Relaxed structures: Fm-3m ScSe(100) on Fm-3m NbN(100)

5 cells of ScSe(100) on 8 of NbN(100), with [031] along [001]; the film is strained by +2.1% and +2.1% in the plane and −0.4% along its normal. The learned potential PET-MAD placed the film on the substrate, for up to three pairs of terminations. DFT then relaxed up to 6 Å on each side of the interface, with the rest of the substrate held and the rest of the film rigid, and the same atoms of each slab alone.

The interface (48 N, 48 Nb, 25 Sc and 25 Se atoms), relaxed in r2SCAN+rVV10:
146
Lattice="6.2286 6.2286 0 -6.2286 6.2286 0 0 0 38.4" pbc="T T F"
N -3.106 3.116 6.776
N 0.008 3.116 6.776
N -6.221 6.23 6.776
N -3.106 6.23 6.776
N 0.008 6.23 6.776
N 3.122 6.23 6.776
N -3.106 9.345 6.776
N 0.008 9.345 6.776
Nb -1.551 1.558 7.051
Nb -4.666 4.672 7.051
Nb -1.551 4.672 7.051
Nb 1.563 4.672 7.051
Nb -4.666 7.786 7.051
Nb -1.551 7.786 7.051
Nb 1.563 7.786 7.051
Nb -1.551 10.9 7.051
Nb 0.001 0.001 8.974
Nb -3.113 3.116 8.974
Nb 0.001 3.116 8.974
Nb 3.115 3.116 8.974
Nb -3.113 6.23 8.974
Nb 0.001 6.23 8.974
Nb 3.115 6.23 8.974
Nb 0.001 9.344 8.974
N -1.556 1.559 9.162
N 1.558 1.559 9.162
N -4.67 4.673 9.162
N -1.556 4.673 9.162
N 1.558 4.673 9.162
N 4.673 4.673 9.162
N -1.556 7.788 9.162
N 1.558 7.788 9.162
N 0 0 11.327
Nb -1.557 1.557 11.327
Nb 1.557 1.557 11.327
N -3.114 3.114 11.327
N 0 3.114 11.327
N 3.114 3.114 11.327
Nb -4.671 4.671 11.327
Nb -1.557 4.671 11.327
Nb 1.557 4.671 11.327
Nb 4.671 4.671 11.327
N -3.114 6.229 11.327
N 0 6.229 11.327
N 3.114 6.229 11.327
Nb -1.557 7.786 11.327
Nb 1.557 7.786 11.327
N 0 9.343 11.327
N -1.562 1.758 13.435
Nb 0.172 3.132 13.503
Nb 2.951 3.102 13.488
Nb -3.122 3.324 13.47
N -1.413 4.7 13.549
N 1.545 4.86 13.458
Nb -3.165 6.072 13.501
Nb 6.022 6.227 13.463
Nb 3.283 6.258 13.473
Nb -0.043 6.448 13.457
N 1.694 7.805 13.531
Nb -0.074 9.12 13.463
N 1.332 10.862 13.464
N -4.718 7.628 13.557
N -1.767 7.761 13.644
N -1.6 10.747 13.573
N -0.16 3.083 15.602
Nb 1.545 4.521 15.607
Nb -4.577 4.665 15.614
N -6.136 6.211 15.618
N 2.96 6.214 15.611
Nb 4.647 7.612 15.584
N 3.128 9.215 15.587
N -0.005 6.133 15.691
N -3.121 6.34 15.744
N -3.018 9.316 15.744
N -0.018 9.437 15.69
Nb 1.541 1.649 15.782
Nb -1.652 4.682 15.773
Nb 4.664 4.734 15.794
Nb 1.45 7.783 15.781
Nb -1.48 7.769 15.943
Nb 0.046 3.156 17.692
Nb 3.16 6.087 17.703
Nb -6.162 6.203 17.707
N 4.662 7.762 17.717
Nb 3.023 9.418 17.688
N 1.518 4.689 17.823
Nb -0.017 6.231 17.845
Nb 0.023 9.275 17.842
N 1.505 10.873 17.848
Nb 3.079 3.217 17.882
Nb -3.176 6.135 17.876
N 1.64 7.72 18.02
N 1.531 1.59 18.058
N -1.57 4.604 18.055
N -1.467 10.918 18.103
N -1.625 7.775 18.224
Sc 1.045 1.722 20.15
Sc -1.71 4.12 20.141
Sc 2.115 7.579 20.096
Sc 4.887 5.169 20.199
Sc -1.564 7.767 20.379
Se 2.905 3.565 20.688
Se 0.225 5.777 20.654
Se -3.554 5.987 20.675
Se 0.47 9.513 20.664
Se 4.684 7.765 20.783
Se 0.914 2.734 23.332
Se -2.764 4.008 23.335
Se 2.187 6.55 23.336
Se -1.562 7.756 23.347
Se -0.357 11.502 23.323
Sc 3.366 4.037 23.375
Sc -0.255 5.258 23.372
Sc -4.072 6.46 23.366
Sc 4.659 7.75 23.4
Sc 0.948 9.047 23.371
Sc 0.929 2.772 26.072
Sc -2.808 4.018 26.072
Se 3.421 4.018 26.072
Se -0.316 5.263 26.072
Se -4.054 6.509 26.072
Sc 2.175 6.509 26.072
Sc -1.562 7.755 26.072
Se 4.666 7.755 26.072
Se 0.929 9.001 26.072
Sc -0.317 11.492 26.072
Se 0.928 2.765 28.709
Se -2.809 4.011 28.709
Se 2.173 6.502 28.709
Se -1.564 7.748 28.709
Se -0.318 11.485 28.709
Sc 3.421 4.012 28.825
Sc -0.316 5.257 28.825
Sc -4.053 6.503 28.825
Sc 4.667 7.749 28.825
Sc 0.93 8.994 28.825
Sc 0.927 2.766 31.268
Sc -2.81 4.011 31.268
Sc 2.172 6.503 31.268
Sc -1.565 7.749 31.268
Sc -0.319 11.486 31.268
Se 3.419 4.01 31.592
Se -0.318 5.256 31.592
Se -4.055 6.502 31.592
Se 4.665 7.747 31.592
Se 0.928 8.993 31.592

The strained slab of Fm-3m ScSe(100) alone (25 Sc and 25 Se atoms), relaxed in r2SCAN+rVV10:
50
Lattice="6.2286 6.2286 0 -6.2286 6.2286 0 0 0 25.6" pbc="T T F"
Se 3.348 3.947 7.181
Se -0.389 5.194 7.181
Se -4.127 6.439 7.182
Se 4.593 7.685 7.181
Se 0.856 8.931 7.181
Sc 0.856 2.703 7.587
Sc -2.881 3.947 7.588
Sc 2.102 6.439 7.588
Sc -1.635 7.685 7.587
Sc -0.39 11.422 7.588
Sc 3.35 3.951 9.957
Sc -0.387 5.195 9.957
Sc -4.126 6.44 9.957
Sc 4.595 7.687 9.957
Sc 0.858 8.933 9.957
Se 0.858 2.704 10.157
Se -2.879 3.95 10.157
Se 2.103 6.441 10.157
Se -1.634 7.687 10.157
Se -0.388 11.424 10.157
Sc 0.859 2.709 12.808
Sc -2.878 3.955 12.808
Se 3.351 3.955 12.808
Se -0.386 5.2 12.808
Se -4.124 6.446 12.808
Sc 2.105 6.446 12.808
Sc -1.632 7.692 12.808
Se 4.596 7.692 12.808
Se 0.859 8.937 12.808
Sc -0.386 11.429 12.808
Se 0.858 2.702 15.445
Se -2.879 3.948 15.445
Se 2.103 6.439 15.445
Se -1.634 7.685 15.445
Se -0.388 11.422 15.445
Sc 3.351 3.949 15.561
Sc -0.386 5.194 15.561
Sc -4.123 6.44 15.561
Sc 4.597 7.686 15.561
Sc 0.86 8.931 15.561
Sc 0.857 2.703 18.005
Sc -2.88 3.948 18.005
Sc 2.103 6.44 18.005
Sc -1.635 7.685 18.005
Sc -0.389 11.422 18.005
Se 3.349 3.947 18.328
Se -0.388 5.193 18.328
Se -4.125 6.439 18.328
Se 4.595 7.684 18.328
Se 0.858 8.93 18.328
